Relaxed surfaces of Tl2OsO5 (P63/m)

Miller indices refer to the conventional cell with roughly a = 10.8 Å, c = 8.3 Å. A slab's termination, or an adsorbate's site, needn't be the most stable one. Unless it was free, the lattice is the bulk crystal's, which may come from another functional.

A (10-12) slab (90 O, 18 Os and 36 Tl atoms), relaxed in r2SCAN:
144
Lattice="10.6204 0 0 0 20.2196 0 0 0 27.5482" pbc="T T F"
O 8.39 5.777 7.377
O 2.674 5.148 7.604
O 9.653 8.519 7.658
Tl 0.042 4.089 7.766
Tl 1.552 7.882 7.827
O 7.19 7.973 8.053
O 0.334 14.069 8.178
Os 8.729 7.19 8.334
O 10.481 6.401 8.718
O 1.203 16.409 8.736
O 4.795 5.894 8.879
Tl 0.003 11.389 8.927
O 10.303 1.439 9.149
Os 3.254 5.037 9.244
Tl 8.367 14.804 9.257
Os 1.323 14.796 9.433
O 3.076 14.78 9.373
Tl 6.748 4.318 9.514
O 1.692 4.102 9.715
O 8.01 10.402 9.736
O 4.171 3.624 9.813
O 9.272 3.685 9.856
O 2.368 9.67 9.906
O 6.48 13.05 10.011
O 8.411 7.008 10.07
Tl 5.407 8.159 10.223
O 1.45 13.046 10.211
O 2.743 6.337 10.327
Tl 3.88 12.413 10.284
O 8.96 12.703 10.327
Tl 0.129 18.373 10.355
O 7.585 1.924 10.503
Os 9.364 1.949 10.524
Tl 2.333 1.838 10.643
Os 7.385 11.695 10.714
O 0.451 15.289 10.901
Tl 0.044 5.498 10.991
O 5.846 10.823 11.065
O 9.353 0.259 11.234
O 0.302 10.387 11.25
O 2.92 17.577 11.19
O 8.078 16.91 11.254
O 4.23 0.142 11.406
Tl 5.141 15.872 11.395
Os 1.957 9.627 11.615
Tl 6.897 19.852 11.562
O 1.77 19.759 11.755
O 10.291 2.542 11.899
O 5.767 5.716 11.911
O 3.557 8.843 12.034
Tl 9.052 8.783 12.144
Os 3.392 18.985 12.131
Tl 0.047 12.759 12.195
O 1.106 8.238 12.316
O 7.873 11.668 12.403
O 5.044 18.186 12.443
O 6.595 8.041 12.525
O 2.368 11.03 12.592
O 10.051 17.743 12.664
Tl 5.304 2.968 12.787
O 4.804 13.29 12.839
Os 8.477 16.833 12.967
Tl 3.008 6.616 13.132
O 8.437 6.423 13.247
Os 6.673 6.376 13.28
O 6.914 15.909 13.311
Tl 1.322 16.203 13.4
O 2.686 2.1 13.507
O 3.862 15.558 13.545
O 9.401 15.465 13.6
O 7.568 1.246 13.691
Tl 0 0 13.774
Tl 5.31 10.11 13.774
O 1.22 4.754 13.948
O 3.052 18.974 13.857
O 6.759 4.662 14.003
O 7.934 18.119 14.041
Tl 9.299 4.017 14.148
O 3.706 4.31 14.238
O 2.183 13.797 14.301
Os 3.947 13.844 14.268
Tl 7.613 13.604 14.416
Os 2.143 3.387 14.581
O 5.816 6.93 14.709
Tl 5.316 17.252 14.761
O 0.569 2.476 14.885
O 8.252 9.189 14.957
O 4.025 12.179 15.023
O 5.576 2.034 15.106
O 2.747 8.552 15.145
O 9.515 11.982 15.232
Os 7.228 1.235 15.417
Tl 10.574 7.461 15.353
Tl 1.568 11.436 15.405
O 7.064 11.377 15.514
O 4.853 14.503 15.637
O 0.33 17.677 15.649
O 8.85 0.46 15.793
Os 8.663 10.593 15.933
Tl 3.723 0.368 15.987
O 6.391 20.078 16.142
Tl 5.48 4.348 16.153
O 2.542 3.31 16.294
O 10.319 9.833 16.298
O 1.267 19.961 16.314
O 7.7 2.643 16.358
O 4.775 9.397 16.483
O 10.17 4.931 16.648
Tl 10.577 14.721 16.557
Os 3.235 8.525 16.834
Tl 8.288 18.382 16.905
Os 1.257 18.27 17.024
O 3.035 18.296 17.045
Tl 10.491 1.847 17.193
O 1.66 7.516 17.221
O 7.877 13.883 17.221
O 9.171 7.174 17.337
Tl 6.74 7.806 17.264
Tl 5.214 12.061 17.325
O 4.14 7.17 17.537
O 2.209 13.212 17.478
O 8.253 10.549 17.642
O 1.348 16.535 17.692
O 6.449 16.596 17.735
O 2.61 9.818 17.812
O 8.929 16.118 17.834
Tl 3.872 15.901 18.034
Os 9.297 5.424 18.115
O 7.544 5.439 18.175
Tl 2.254 5.415 18.292
Os 7.366 15.183 18.305
O 0.317 18.781 18.399
Tl 10.617 8.831 18.621
O 5.826 14.325 18.669
O 9.417 3.811 18.812
O 0.14 13.818 18.83
Os 1.892 13.03 19.214
O 10.286 6.15 19.37
O 3.43 12.247 19.495
Tl 9.068 12.337 19.721
Tl 10.578 16.131 19.782
O 0.967 11.701 19.89
O 7.946 15.072 19.944
O 2.23 14.442 20.172

A (10-10) slab (60 O, 12 Os and 24 Tl atoms), relaxed in r2SCAN with the first 55 atoms held:
96
Lattice="8.3938 0 0 0 10.6204 0 0 0 32.7369" pbc="T T F"
Tl 4.502 5.31 11.562
Tl 8.088 5.31 11.562
O 2.098 7.536 11.623
Os 2.098 9.306 11.668
O 0.59 10.211 11.739
O 3.607 10.211 11.739
Tl 6.295 9.245 11.948
O 6.295 3.656 12.236
O 6.295 1.166 12.731
O 6.295 6.721 12.657
O 2.098 4.144 13.459
O 2.098 9.209 13.532
O 2.098 1.654 13.953
Tl 2.098 6.686 14.242
O 4.786 5.72 14.45
O 7.804 5.72 14.45
Os 6.295 6.624 14.522
Tl 0.306 0 14.628
Tl 3.891 0 14.628
O 6.295 8.395 14.567
Tl 6.295 3.008 14.776
Os 2.098 3.22 14.97
O 0.59 2.706 15.717
O 3.607 2.706 15.717
O 2.098 4.762 15.935
O 6.295 6.559 16.339
O 0.59 8.324 16.427
O 3.607 8.324 16.427
O 2.098 10.377 16.398
O 6.295 1.06 16.586
Os 2.098 8.714 17.246
Tl 6.295 8.987 17.159
O 6.295 3.513 17.289
Tl 0 5.31 17.693
Tl 4.197 5.31 17.693
Os 6.295 1.906 18.141
O 2.098 7.107 18.098
Tl 2.098 1.633 18.228
O 2.098 9.56 18.801
O 6.295 0.243 18.989
O 4.786 2.297 18.96
O 7.804 2.297 18.96
O 2.098 4.062 19.047
O 6.295 5.858 19.452
O 4.786 7.914 19.67
O 7.804 7.914 19.67
Os 6.295 7.4 20.417
Tl 2.098 7.612 20.611
Tl 4.502 0 20.759
Tl 8.088 0 20.759
O 2.098 2.226 20.82
Os 2.098 3.996 20.865
O 0.59 4.901 20.936
O 3.607 4.901 20.936
Tl 6.295 3.935 21.145
O 2.098 4.824 7.185
O 0.58 2.751 7.429
O 3.617 2.751 7.429
O 6.295 6.375 7.384
Tl 6.295 3.833 7.863
Os 2.098 3.307 8.092
O 6.295 8.81 8.203
Tl 0.095 0.238 8.905
Tl 4.102 0.238 8.905
Os 6.295 7.199 8.922
Tl 2.098 6.867 8.969
O 2.098 1.715 9.168
O 2.098 4.218 9.634
O 6.295 5.475 9.753
O 4.77 7.504 9.768
O 7.821 7.504 9.768
O 2.098 9.377 9.841
O 6.295 0.544 10.26
O 4.778 2.582 10.477
O 7.813 2.582 10.477
Os 6.295 2.105 11.235
Tl 2.098 2.403 11.487
O 6.295 8.959 21.466
O 6.295 1.505 21.73
O 6.295 6.471 21.938
O 2.098 3.905 22.731
O 2.098 9.405 22.662
O 2.098 6.878 23.049
O 4.772 0.501 23.473
O 7.818 0.501 23.473
Tl 2.098 1.299 23.556
Os 6.295 1.402 23.634
Tl 0.213 5.41 23.568
Tl 3.984 5.41 23.568
O 6.295 3.16 23.663
Tl 6.295 8.569 24.005
Os 2.098 8.453 24.159
O 0.565 7.871 24.782
O 3.632 7.871 24.782
O 2.098 9.899 25.167
O 6.295 1.232 25.37

A (0001) slab (120 O, 24 Os and 48 Tl atoms), relaxed in r2SCAN:
192
Lattice="10.6204 0 0 0 18.395 0 0 0 31.1876" pbc="T T F"
Tl 5.238 15.335 7.545
Tl 0.058 6.128 7.575
Tl 10.588 0.007 7.655
O 7.991 16.503 7.837
O 10.261 3.178 7.854
O 2.656 7.21 7.878
O 8.388 7.855 7.852
O 4.938 12.532 7.855
O 2.925 17.103 7.853
Tl 1.641 9.742 9.247
O 1.743 0.441 9.315
O 4.2 1.104 9.302
O 9.311 1.303 9.311
Tl 2.34 2.963 9.336
O 7.541 3.123 9.302
Os 9.312 3.151 9.323
O 4.135 4.946 9.288
O 9.238 5 9.337
Tl 6.685 5.723 9.293
Os 3.211 6.465 9.348
Os 8.756 8.71 9.318
O 9.612 10.266 9.253
Tl 7.649 12.105 9.267
O 2.246 12.351 9.257
Os 4.019 12.408 9.324
O 9.42 14.188 9.269
O 6.937 14.693 9.313
Tl 1.366 14.875 9.317
Os 8.498 15.698 9.303
O 10.082 16.641 9.303
O 5.011 17.1 9.335
Os 3.355 17.943 9.327
Tl 6.854 0.565 9.377
O 1.652 5.41 9.397
O 4.749 7.4 9.397
O 10.446 7.883 9.381
O 7.182 9.581 9.375
O 4.089 10.615 9.382
O 3.865 14.293 9.374
O 10.207 3.168 10.836
O 8.361 7.862 10.823
O 4.931 12.52 10.839
O 8.022 16.445 10.823
O 2.948 17.16 10.847
O 2.675 7.215 10.857
Tl 5.291 15.323 11.136
Tl 0.017 6.134 11.152
Tl 5.337 9.198 11.264
Tl 10.617 18.387 11.525
Tl 5.317 3.074 11.709
Tl 10.61 12.257 11.667
O 2.249 10.437 11.933
O 7.903 11.231 11.937
O 7.57 1.232 11.978
O 2.595 2.025 11.964
O 5.78 5.908 11.95
O 0.448 15.162 11.957
Os 7.195 0.448 13.514
O 5.534 1.292 13.502
O 0.573 1.757 13.508
Os 2.106 2.74 13.499
Tl 9.256 3.436 13.528
O 3.667 3.759 13.49
O 6.739 4.134 13.502
O 1.171 4.241 13.537
Os 6.638 6 13.487
O 8.405 6.055 13.529
Tl 3.018 6.304 13.498
O 6.553 7.814 13.481
O 1.04 8.091 13.494
Tl 8.967 8.661 13.468
O 3.489 8.816 13.487
Os 1.878 9.65 13.463
O 0.211 10.494 13.459
O 5.877 10.966 13.485
Os 7.408 11.945 13.471
Tl 3.945 12.634 13.49
O 8.971 12.965 13.467
O 1.419 13.345 13.457
O 6.476 13.449 13.51
Os 1.321 15.205 13.487
O 3.09 15.259 13.518
Tl 8.321 15.49 13.525
O 1.244 17.025 13.518
Tl 3.663 17.855 13.549
O 8.812 18.004 13.514
O 6.361 17.284 13.556
O 7.59 1.288 15.009
O 2.641 1.977 14.994
O 5.707 5.93 14.983
O 2.262 10.498 14.962
O 7.944 11.183 14.967
O 0.4 15.109 14.985
Tl 5.31 3.07 15.304
Tl 10.618 12.262 15.263
Tl 5.317 9.199 15.521
Tl 10.614 -0.002 15.666
Tl 0 6.127 15.884
Tl 5.313 15.33 15.924
O 10.224 3.268 16.205
O 2.669 7.22 16.193
O 8.34 7.91 16.179
O 4.91 12.483 16.202
O 7.987 16.409 16.221
O 3.048 17.095 16.226
Tl 1.648 9.738 17.638
O 9.57 10.309 17.631
O 1.821 0.381 17.701
Tl 6.964 0.536 17.72
O 4.27 1.106 17.694
O 9.378 1.384 17.706
Tl 2.292 2.893 17.69
O 7.525 3.142 17.659
Os 9.293 3.197 17.701
O 4.139 4.957 17.651
O 9.191 5.063 17.686
O 1.643 5.438 17.697
Tl 6.674 5.762 17.66
Os 3.204 6.458 17.688
O 4.737 7.441 17.679
O 10.397 7.906 17.685
Os 8.736 8.75 17.674
O 7.118 9.589 17.674
O 4.066 10.567 17.669
Tl 7.61 12.103 17.663
O 2.22 12.333 17.67
Os 3.989 12.388 17.7
O 9.454 14.143 17.678
O 3.891 14.247 17.731
O 6.959 14.628 17.721
Tl 1.365 14.959 17.698
Os 8.522 15.648 17.717
O 10.053 16.626 17.702
O 5.1 17.098 17.729
Os 3.432 17.942 17.724
O 10.151 3.289 19.237
O 2.715 7.172 19.223
O 8.361 7.966 19.209
O 4.862 12.431 19.23
O 8.028 16.362 19.25
O 3.062 17.156 19.255
Tl 10.614 6.124 19.478
Tl 5.321 15.336 19.521
Tl 5.314 9.206 19.663
Tl 10.593 0 19.923
Tl 5.293 3.063 20.035
Tl 0.019 12.269 20.052
O 2.635 1.983 20.33
O 2.362 10.433 20.341
O 0.379 15.072 20.349
O 7.569 1.335 20.364
O 5.724 6.03 20.352
O 7.909 11.147 20.364
O 5.485 1.314 21.806
O 0.561 1.797 21.791
Os 2.099 2.732 21.84
O 3.658 3.788 21.79
Tl 9.077 8.632 21.811
O 1.446 13.3 21.814
O 1.222 16.977 21.805
O 8.749 18.012 21.813
Os 7.175 0.488 21.87
Tl 9.245 3.475 21.894
O 6.692 4.197 21.851
O 1.175 4.251 21.9
Os 6.618 6.047 21.864
O 8.39 6.074 21.886
Tl 2.97 6.235 21.852
O 6.62 7.894 21.877
O 1.11 8.093 21.885
O 3.567 8.757 21.872
Os 1.956 9.649 21.86
O 0.299 10.493 21.852
O 5.849 10.951 21.884
Os 7.432 11.894 21.885
Tl 3.944 12.717 21.871
O 8.994 12.899 21.875
O 6.51 13.405 21.919
Os 1.292 15.184 21.863
O 3.065 15.242 21.931
Tl 8.282 15.487 21.921
O 6.319 17.327 21.935
Tl 3.67 17.851 21.94
O 7.542 1.343 23.336
O 2.654 1.988 23.309
O 5.67 6.02 23.333
O 2.385 10.489 23.334
O 0.372 15.061 23.333
O 7.94 11.089 23.351
Tl 5.343 9.19 23.532
Tl 5.252 3.07 23.613
Tl 0.072 12.258 23.642

A (11-21) slab (90 O, 18 Os and 36 Tl atoms), relaxed in r2SCAN with the first 52 atoms held:
144
Lattice="13.5369 0 0 1.0386 13.497 0 0 0 27.8223" pbc="T T F"
Tl 9.181 0.145 11.524
Tl 9.391 3.991 11.647
Tl 5.205 4.82 11.688
Tl 1.019 5.648 11.728
Tl 10.914 9.378 11.946
Tl 1.228 9.494 11.851
O 7.851 9.964 12.046
O 8.001 12.506 11.964
O 3.473 2.665 12.084
O 0.925 2.583 12.306
O 3.206 7.389 12.349
O 12.443 7.26 12.447
Tl 4.983 0.638 12.511
O 1.042 11.734 13.015
O 7.486 4.535 13.273
Os 8.077 11.192 13.287
Os 2.264 2.707 13.442
O 9.723 11.697 13.66
O 12.625 13.201 13.705
O 8.926 2.494 13.795
Tl 3.452 11.553 13.768
O 2.796 4.316 13.919
O 10.537 5.337 13.9
O 13.083 5.252 13.861
O 5.096 6.564 13.865
Os 11.779 6.584 13.943
Tl 7.807 7.229 13.931
Os 3.835 7.874 13.92
O 12.818 10.143 13.944
O 10.518 7.894 13.998
O 5.077 9.122 13.962
O 2.531 9.207 14.002
Tl 12.163 2.906 14.095
O 6.688 11.965 14.068
O 2.989 1.258 14.157
O 5.892 2.762 14.203
Os 13.35 11.752 14.42
Os 7.537 3.267 14.576
O 8.129 9.924 14.59
O 1.035 2.725 14.848
Tl 9.593 0.324 15.352
O 3.171 7.198 15.416
O 12.408 7.07 15.514
O 1.152 11.876 15.557
O 7.763 4.495 15.817
O 12.141 11.794 15.778
O 7.613 1.952 15.899
Tl 4.7 5.081 15.917
Tl 0.849 4.965 16.012
Tl 1.059 8.811 16.135
Tl 10.409 9.639 16.175
Tl 6.223 10.467 16.216
Tl 9.285 0.763 7.307
Tl 9.423 4.592 7.459
O 2.944 5.882 7.482
O 12.792 11.248 7.567
Tl 5.771 4.879 7.655
O 10.215 11.296 7.826
Tl 14.386 13.306 7.752
O 11.512 2.343 7.886
O 7.316 2.516 7.935
Tl 0.955 9.305 8.197
O 9.557 6.864 8.421
O 3.263 13.234 8.693
Os 11.578 11.316 8.905
O 3.288 8.314 9.005
Os 3.034 6.533 9.065
O 7.647 8.442 9.154
O 7.926 0.517 9.318
O 7.764 5.353 9.273
O 4.839 11.268 9.27
O 12.184 12.939 9.342
O 5.368 0.591 9.427
O 13.454 1.656 9.414
Os 6.589 1.831 9.414
Os 12.168 2.967 9.397
O 5.336 3.151 9.366
O 10.867 4.314 9.376
O 4.844 6.449 9.351
O 13.398 4.205 9.461
Tl 11.857 6.668 9.474
O 1.312 6.937 9.471
O 12.241 9.805 9.578
O 1.757 11.437 9.558
Tl 7.954 11.552 9.616
Tl 2.604 2.216 9.731
Os 8.335 6.984 9.802
Os 3.425 11.979 9.983
O 2.924 5.172 10.233
O 10.444 11.412 10.375
Tl 5.352 8.882 10.543
O 11.499 2.36 10.912
O 9.682 7.123 10.946
O 7.152 2.3 11.004
O 7.146 6.907 11.146
O 3.646 13.236 11.209
O 3.419 10.693 11.31
Tl 13.029 0.26 11.54
Tl 5.408 0.861 16.352
O 11.92 1.314 16.446
O 12.093 3.845 16.375
Tl 1.611 0.822 16.597
O 8.464 7.525 16.611
O 8.465 12.158 16.823
O 5.94 7.299 16.86
O 4.12 12.068 16.916
Tl 10.251 5.584 17.241
O 5.241 3.111 17.436
O 12.713 9.259 17.614
Os 12.147 2.537 17.723
Os 7.299 7.456 17.991
O 0.255 3.128 18.086
O 3.33 4.575 18.23
Tl 13.1 12.263 18.157
Tl 7.679 2.925 18.283
O 0.752 7.436 18.302
O 4.768 10.031 18.329
O 2.245 10.157 18.343
O 9.219 0.355 18.418
O 3.649 1.435 18.407
Tl 3.76 7.722 18.379
O 10.779 7.995 18.442
O 10.281 11.296 18.447
Os 3.464 11.412 18.424
Os 9.027 12.62 18.419
O 6.667 0.444 18.516
O 10.748 3.26 18.463
O 7.866 9.09 18.493
O 2.219 12.7 18.511
O 8.024 6.014 18.636
Os 12.588 7.86 18.749
O 12.292 6.092 18.805
O 12.306 1.261 18.941
Os 4.069 3.097 18.907
O 6.096 7.552 19.381
Tl 1.093 4.948 19.703
O 4.214 11.897 19.935
O 8.294 11.918 19.88
O 5.421 3.203 19.996
O 2.839 3.043 20.184
Tl 9.857 9.564 20.154
O 12.694 8.477 20.342
Tl 6.175 9.855 20.305
Tl 5.179 0.181 20.493

A (21-31) slab (120 O, 24 Os and 48 Tl atoms), relaxed in r2SCAN with the first 100 atoms held:
192
Lattice="13.5369 0 0 6.2434 18.8583 0 0 0 29.7187" pbc="T T F"
Tl 9.181 1.17 11.523
O 3.473 3.751 11.468
Os 13.35 13.133 11.574
O 14.462 3.724 11.702
O 5.077 10.469 11.755
O 16.068 10.561 11.773
Os 3.835 9.247 12.011
Tl 10.632 15.363 11.987
O 10.518 9.285 12.082
O 8.652 17.076 12.13
O 6.963 0.171 12.221
O 7.486 5.85 12.177
Tl 7.807 8.624 12.175
O 8.129 11.397 12.174
O 5.096 7.962 12.269
Os 11.779 8 12.34
Tl 4.983 1.884 12.364
O 13.083 6.686 12.577
O 10.537 6.778 12.596
O 14.689 13.523 12.649
Os 2.264 4.115 12.777
Tl 6.433 16.077 12.828
O 2.796 5.791 12.857
O 12.141 13.496 12.883
Tl 16.119 15.987 12.947
O 13.056 16.58 12.906
O 8.926 3.992 13.169
Tl 12.163 4.463 13.363
O 6.247 18.529 13.425
O 5.892 4.349 13.503
O 3.171 8.947 13.625
Tl 6.223 12.312 13.624
O 11.587 1.26 13.747
Os 7.537 4.928 13.744
O 2.989 2.877 13.816
O 12.408 8.845 13.75
Tl 10.409 11.498 13.781
O 8.411 14.151 13.812
Os 13.282 18.068 13.819
Tl 14.596 10.684 13.939
O 17.647 14.049 13.938
O 14.572 4.467 14.137
O 14.927 18.647 14.06
Tl 8.656 18.533 14.2
O 5.65 0.146 14.393
Tl 4.7 7.01 14.615
O 7.763 6.416 14.657
Tl 14.386 6.919 14.735
O 8.678 9.5 14.679
O 18.023 17.205 14.706
Os 12.312 0.023 14.786
O 6.13 9.473 14.914
O 10.282 16.218 14.967
O 7.735 16.31 14.985
Tl 9.593 2.254 15.199
Os 9.04 14.996 15.223
O 7.613 3.966 15.342
O 15.723 15.034 15.294
O 12.167 5.92 15.432
O 12.69 11.599 15.389
Tl 13.012 14.373 15.387
O 13.333 17.146 15.386
O 10.301 13.711 15.481
Tl 10.187 7.633 15.576
Os 16.984 13.749 15.552
O 4.751 12.435 15.789
O 15.742 12.527 15.807
O 13.65 0.414 15.861
Tl 5.394 2.968 16.039
Os 7.469 9.864 15.988
O 11.102 0.387 16.095
O 12.017 3.47 16.117
O 8.001 11.54 16.068
Tl 1.543 2.877 16.159
O 14.131 9.741 16.381
O 5.208 5.42 16.637
Tl 3.83 10.212 16.575
O 11.096 10.098 16.714
O 8.376 14.696 16.837
Tl 11.428 18.061 16.835
O 7.372 1.042 17.024
Os 12.243 4.959 17.03
O 3.254 7.009 16.958
O 8.194 8.626 17.028
Os 12.742 10.677 16.956
O 17.613 14.594 16.962
Tl 15.614 17.247 16.993
O 3.072 0.94 17.15
Tl 6.263 16.433 17.151
O 13.889 5.537 17.272
O 6.24 10.216 17.349
Tl 7.618 5.424 17.412
O 10.854 5.895 17.605
Tl 9.905 12.759 17.827
O 3.447 4.096 17.918
O 12.968 12.165 17.869
Tl 6.054 12.668 17.947
O 13.883 15.249 17.891
Os 3.979 5.772 17.998
O 11.335 15.222 18.126
Tl 9.238 1.048 7.321
O 11.675 2.361 7.531
O 7.158 2.64 7.499
Tl 13.297 0.074 7.92
O 18.022 16.817 8.259
O 10.902 4.609 8.468
O 15.439 16.957 8.459
O 13.479 4.602 8.61
Os 12.192 3.443 8.821
O 2.208 0.031 8.943
O 5.29 3.69 8.906
Os 6.516 2.419 9.108
O 13.517 2.136 9.234
Tl 2.521 2.529 9.309
Tl 6.132 15.026 9.288
O 7.894 1.113 9.361
O 5.327 1.177 9.429
O 8.132 11.651 9.375
Os 16.789 17.191 9.524
O 11.171 0.003 9.616
Tl 14.577 10.287 9.871
Tl 10.903 10.555 9.944
O 10.043 17.131 9.994
Tl 13.167 17.651 10.073
O 6.976 17.326 10.247
O 14.575 12.685 10.257
Tl 14.421 6.498 10.404
O 8.527 14.293 10.363
O 11.549 3.194 10.467
O 7.189 3.258 10.526
O 17.425 15.851 10.517
Os 8.621 17.981 10.502
O 12.686 14.384 10.569
Tl 9.411 4.851 10.671
O 12.458 8.319 10.735
O 3.137 8.37 10.661
Os 8.25 12.586 10.808
Tl 5.213 5.558 10.946
O 15.645 17.607 10.931
O 10.046 12.532 11.144
Tl 16.937 12.865 11.24
O 6.55 13.086 11.183
O 2.596 0.656 11.376
Tl 12.981 1.25 11.483
O 12.797 11.423 11.525
O 9.173 3.083 18.136
O 6.624 3.171 18.248
Tl 12.058 1.425 18.298
O 1.165 1.912 18.524
Os 7.967 1.866 18.454
O 12.289 4.022 18.536
Tl 14.799 7.95 18.486
O 17.295 11.758 18.545
O 17.944 17.246 18.511
O 12.812 9.726 18.553
O 9.235 0.608 18.777
Os 2.433 0.672 18.78
O 5.375 6.105 19.036
Tl 10.481 8.845 19.026
Tl 15.556 13.57 18.999
O 10.016 18.189 19.006
O 7.491 18.269 19.032
O 3.524 9.302 19.075
Os 12.676 15.591 19.209
O 2.854 6.156 19.315
O 13.235 17.293 19.284
Tl 6.575 8.752 19.486
O 6 15.645 19.606
Tl 9.094 15.921 19.556
O 10.434 11.185 19.712
O 16.03 16.235 19.663
Os 17.844 16.168 19.954
O 3.174 1.523 20.119
O 7.261 1.543 20.052
Os 3.813 10.711 20.12
O 8.505 12.788 20.188
O 13.345 14.32 20.207
Tl 5.199 3.389 20.282
O 5.482 11.367 20.306
O 17.541 14.458 20.418
Tl 12.765 11.547 20.507
O 11.457 16.017 20.534
O 15.959 11.559 20.73
O 8.694 9.78 20.839
Tl 15.142 18.188 20.885
Tl 11.466 18.442 20.922
Os 9.182 11.452 21.154
O 17.974 17.148 21.352
O 4.07 9.701 21.522
Tl 6.276 13.487 21.519
O 10.538 11.781 22.178
O 7.957 11.659 22.404

A (10-11) slab (60 O, 12 Os and 24 Tl atoms), relaxed in r2SCAN with the first 41 atoms held:
96
Lattice="10.6204 0 0 5.3102 12.4519 0 0 0 28.0745" pbc="T T F"
O 10.864 9.165 11.614
Tl 6.686 2.829 11.714
Tl 10.62 11.681 11.745
O 2.706 4.937 11.834
O 1.654 2.617 11.908
O 4.144 2.251 12.242
O 9.209 2.305 12.193
Os 12.527 8.539 12.185
O 7.914 10.685 12.27
O 15.521 12.416 12.287
O 12.917 10.161 12.748
Tl 10.62 4.323 12.778
Tl 8.987 7.813 12.848
O 3.513 7.91 12.76
O 11.68 7.39 13.234
Os 9.306 0.928 13.449
O 6.559 7.208 13.4
O 7.536 0.895 13.479
Tl 2.302 0.74 13.621
O 5.72 4.796 13.559
Tl 5.31 9.623 14.037
O 10.211 1.998 14.516
Tl 3.008 6.054 14.454
Os 6.624 5.865 14.625
O 8.395 5.899 14.595
O 14.682 12.038 14.675
O 9.56 11.856 14.84
Tl 12.253 11.432 15.227
Tl 5.31 2.471 15.296
O 8.324 9.084 15.327
O 7.107 11.336 15.315
O 11.786 4.542 15.833
O 5.72 6.83 15.788
O 13.327 8.56 15.805
O 6.721 4.488 15.882
Os 8.714 10.707 15.889
O 2.604 1.857 16.241
O 3.656 4.177 16.166
Tl 10.62 7.564 16.33
Tl 9.245 3.964 16.36
O 10.377 10.08 16.461
O 6.475 1.628 7.453
O 11.015 11.641 7.544
Tl 3.098 0.32 8.333
Os 6.638 0.289 8.543
O 8.391 0.284 8.517
O 9.622 6.218 8.654
Tl 12.137 5.72 9.079
Tl 10.666 9.372 9.065
O 7.153 5.848 9.216
O 8.351 3.544 9.262
O 2.704 2.896 9.607
O 6.482 11.283 9.59
Os 8.691 5.186 9.718
O 5.727 1.113 9.831
O 12.096 11.273 9.816
O 8.97 11.033 9.974
Tl 10.555 2.057 10.056
O 7.981 8.668 10.095
Tl 14.509 10.801 10.087
O 10.444 4.548 10.337
O 12.923 8.103 10.527
O 4.759 4.092 10.618
Os 7.396 10.206 10.655
Tl 5.346 6.723 11.138
Os 3.224 3.364 11.217
O 5.86 9.493 11.302
O 8.386 5.562 11.425
Tl 10.59 0.022 16.84
O 7.649 1.227 16.755
Os 2.103 3.442 16.845
O 4.761 9.759 16.828
Os 13.841 9.021 17.418
O 11.175 2.703 17.505
O 8.334 11.164 17.555
O 5.577 2.305 17.835
Tl 6.717 8.415 17.916
Tl 5.426 4.818 17.997
O 13.241 10.553 17.991
O 12.274 8.196 18.125
O 9.177 7.905 18.322
Os 7.27 1.621 18.421
O 4.137 7.902 18.449
O 2.579 3.937 18.473
O 10.147 5.571 18.565
Tl 3.812 1.03 18.927
O 7.67 3.279 18.904
O 8.827 1.038 19.045
Tl 10.628 9.924 18.976
O 6.346 0.501 19.402
Tl 12.863 6.491 19.739
Os 9.24 6.618 19.71
O 7.491 6.678 19.746
Tl 10.211 3.186 19.829
O 10.19 7.737 20.656
O 9.318 5.332 20.933
